Relaxed structures from a DFT study of P on Ru's site at the basal ⟨a⟩ edge dislocation in Ru (P63/mmc)

They can include metastable forms and reference structures, such as a clean host or a free molecule. Learned potentials proposed many of the starting structures, and made any amorphous part.

The defect in the perfect supercell (PRu255), relaxed in PBEsol with the first 18 atoms held:
256
Lattice="21.528 0 0 10.764 16.9908 0 0 0 9.3219" pbc="T T T"
Ru 9.419 6.372 0.775
Ru 12.11 6.372 0.775
Ru 20.183 10.619 0.775
Ru 22.874 10.619 0.775
Ru 10.764 0 1.555
Ru 10.764 4.248 1.555
Ru 21.528 12.743 1.555
Ru 10.764 2.124 3.106
Ru 21.528 14.867 3.106
Ru 9.419 6.372 5.436
Ru 12.11 6.372 5.436
Ru 20.183 10.619 5.436
Ru 22.874 10.619 5.436
Ru 10.764 0 6.216
Ru 10.764 4.248 6.216
Ru 21.528 12.743 6.216
Ru 10.764 2.124 7.767
Ru 21.528 14.867 7.767
Ru 4.036 2.125 0.77
Ru 6.726 2.121 0.775
Ru 9.417 2.124 0.774
Ru 12.11 2.124 0.775
Ru 14.802 2.122 0.775
Ru 17.492 2.125 0.77
Ru 20.194 2.12 0.779
Ru 22.865 2.122 0.779
Ru 4.038 6.373 0.774
Ru 6.728 6.372 0.774
Ru 14.801 6.372 0.774
Ru 17.492 6.372 0.773
Ru 20.184 6.371 0.775
Ru 22.873 6.371 0.775
Ru 6.728 10.619 0.773
Ru 9.42 10.62 0.774
Ru 12.11 10.619 0.774
Ru 14.802 10.619 0.774
Ru 17.492 10.619 0.774
Ru 25.565 10.619 0.774
Ru 9.43 14.872 0.778
Ru 12.099 14.872 0.778
Ru 14.8 14.866 0.771
Ru 17.49 14.87 0.776
Ru 20.181 14.868 0.775
Ru 22.874 14.867 0.775
Ru 25.566 14.869 0.776
Ru 28.256 14.865 0.77
Ru 2.703 0 1.565
Ru 5.362 0.001 1.554
Ru 8.074 0.001 1.556
Ru 13.455 -0.001 1.554
Ru 16.167 -0.001 1.554
Ru 18.826 -0.001 1.564
P 21.525 -0.001 1.553
Ru 2.692 4.248 1.552
Ru 5.383 4.249 1.554
Ru 8.074 4.246 1.554
Ru 13.456 4.246 1.554
Ru 16.148 4.248 1.553
Ru 18.839 4.248 1.552
Ru 21.529 4.23 1.552
Ru 5.383 8.496 1.554
Ru 8.074 8.495 1.555
Ru 10.765 8.505 1.553
Ru 13.456 8.494 1.553
Ru 16.147 8.495 1.554
Ru 18.838 8.497 1.553
Ru 21.529 8.486 1.555
Ru 24.22 8.497 1.555
Ru 8.075 12.742 1.553
Ru 13.456 12.743 1.552
Ru 16.146 12.742 1.553
Ru 18.838 12.745 1.554
Ru 24.22 12.745 1.554
Ru 26.912 12.742 1.554
Ru 10.766 12.761 1.552
Ru 2.695 2.126 3.105
Ru 5.381 2.127 3.106
Ru 8.072 2.125 3.105
Ru 13.456 2.124 3.105
Ru 16.147 2.126 3.105
Ru 18.834 2.126 3.105
Ru 21.529 2.117 3.089
Ru 5.382 6.372 3.105
Ru 8.073 6.372 3.104
Ru 10.765 6.37 3.104
Ru 13.456 6.372 3.104
Ru 16.146 6.371 3.104
Ru 18.84 6.365 3.102
Ru 21.529 6.371 3.103
Ru 24.217 6.364 3.102
Ru 8.075 10.626 3.103
Ru 10.764 10.62 3.102
Ru 13.453 10.626 3.103
Ru 16.146 10.62 3.104
Ru 18.837 10.62 3.105
Ru 21.528 10.62 3.104
Ru 24.219 10.619 3.104
Ru 26.911 10.62 3.105
Ru 10.765 14.872 3.091
Ru 13.458 14.865 3.105
Ru 16.146 14.865 3.105
Ru 18.837 14.867 3.105
Ru 24.22 14.866 3.104
Ru 26.911 14.864 3.106
Ru 29.598 14.865 3.105
Ru 1.366 0.001 3.887
Ru 4.039 0 3.887
Ru 6.728 0 3.883
Ru 9.419 0 3.885
Ru 12.112 -0.001 3.885
Ru 14.801 0 3.882
Ru 17.491 0 3.886
Ru 20.165 0 3.884
Ru 4.036 4.246 3.884
Ru 6.728 4.248 3.884
Ru 9.419 4.247 3.885
Ru 12.11 4.247 3.885
Ru 14.801 4.247 3.884
Ru 17.494 4.246 3.882
Ru 20.184 4.248 3.882
Ru 22.874 4.248 3.882
Ru 6.73 8.496 3.884
Ru 9.419 8.494 3.884
Ru 12.111 8.494 3.884
Ru 14.801 8.496 3.884
Ru 17.494 8.495 3.884
Ru 20.183 8.496 3.885
Ru 22.875 8.497 3.884
Ru 25.564 8.494 3.884
Ru 9.419 12.743 3.881
Ru 12.109 12.743 3.882
Ru 14.8 12.745 3.884
Ru 17.492 12.744 3.884
Ru 20.184 12.744 3.886
Ru 22.874 12.744 3.885
Ru 25.565 12.743 3.885
Ru 28.258 12.745 3.884
Ru 1.347 2.128 5.433
Ru 4.035 2.124 5.436
Ru 6.728 2.124 5.434
Ru 9.418 2.124 5.436
Ru 12.11 2.123 5.436
Ru 14.8 2.123 5.434
Ru 17.493 2.124 5.434
Ru 20.183 2.128 5.433
Ru 4.037 6.371 5.435
Ru 6.728 6.372 5.435
Ru 14.801 6.371 5.434
Ru 17.492 6.37 5.434
Ru 20.182 6.372 5.434
Ru 22.875 6.372 5.434
Ru 6.728 10.62 5.434
Ru 9.418 10.619 5.434
Ru 12.111 10.619 5.434
Ru 14.801 10.62 5.434
Ru 17.492 10.62 5.434
Ru 25.565 10.62 5.434
Ru 9.419 14.863 5.433
Ru 12.11 14.863 5.433
Ru 14.8 14.867 5.436
Ru 17.492 14.868 5.435
Ru 20.182 14.868 5.436
Ru 22.874 14.868 5.436
Ru 25.564 14.868 5.434
Ru 28.257 14.868 5.435
Ru 0.001 0.001 6.208
Ru 2.671 -0.001 6.214
Ru 5.384 0 6.217
Ru 8.072 0.001 6.216
Ru 13.457 -0.001 6.215
Ru 16.146 0 6.216
Ru 18.859 0 6.213
Ru 2.692 4.249 6.214
Ru 5.383 4.247 6.215
Ru 8.074 4.249 6.216
Ru 13.456 4.248 6.216
Ru 16.147 4.247 6.215
Ru 18.839 4.248 6.214
Ru 21.53 4.247 6.214
Ru 5.383 8.496 6.215
Ru 8.075 8.497 6.215
Ru 10.765 8.496 6.216
Ru 13.456 8.496 6.214
Ru 16.147 8.496 6.214
Ru 18.838 8.494 6.215
Ru 21.529 8.495 6.217
Ru 24.22 8.494 6.215
Ru 8.075 12.742 6.214
Ru 10.765 12.744 6.215
Ru 13.456 12.742 6.214
Ru 16.147 12.743 6.215
Ru 18.838 12.742 6.216
Ru 24.22 12.742 6.215
Ru 26.911 12.744 6.215
Ru 2.692 2.124 7.762
Ru 5.381 2.124 7.765
Ru 8.072 2.124 7.766
Ru 13.455 2.123 7.766
Ru 16.147 2.124 7.765
Ru 18.836 2.124 7.763
Ru 21.528 2.127 7.759
Ru 5.382 6.372 7.765
Ru 8.074 6.372 7.766
Ru 10.765 6.372 7.766
Ru 13.455 6.372 7.766
Ru 16.146 6.372 7.764
Ru 18.838 6.373 7.764
Ru 21.529 6.365 7.766
Ru 24.219 6.372 7.765
Ru 8.074 10.618 7.764
Ru 10.764 10.626 7.767
Ru 13.454 10.618 7.764
Ru 16.147 10.619 7.766
Ru 18.837 10.619 7.766
Ru 21.529 10.618 7.766
Ru 24.218 10.62 7.766
Ru 26.911 10.619 7.765
Ru 10.765 14.864 7.759
Ru 13.456 14.867 7.763
Ru 16.146 14.866 7.765
Ru 18.836 14.868 7.766
Ru 24.22 14.867 7.766
Ru 26.911 14.867 7.765
Ru 29.6 14.867 7.763
Ru 1.338 0 8.529
Ru 4.035 0 8.544
Ru 6.726 0 8.545
Ru 9.417 0.001 8.546
Ru 12.111 -0.001 8.546
Ru 14.803 0 8.545
Ru 17.494 -0.001 8.543
Ru 20.191 0 8.527
Ru 4.036 4.247 8.545
Ru 6.727 4.248 8.546
Ru 9.419 4.248 8.546
Ru 12.11 4.247 8.546
Ru 14.802 4.248 8.545
Ru 17.493 4.246 8.543
Ru 20.184 4.249 8.545
Ru 22.874 4.248 8.545
Ru 6.728 8.496 8.545
Ru 9.42 8.494 8.546
Ru 12.11 8.494 8.546
Ru 14.802 8.496 8.546
Ru 17.492 8.495 8.545
Ru 20.184 8.497 8.546
Ru 22.874 8.496 8.546
Ru 25.565 8.496 8.545
Ru 9.42 12.742 8.545
Ru 12.11 12.742 8.545
Ru 14.8 12.745 8.546
Ru 17.492 12.744 8.546
Ru 20.183 12.744 8.546
Ru 22.874 12.744 8.546
Ru 25.567 12.743 8.546
Ru 28.257 12.745 8.544
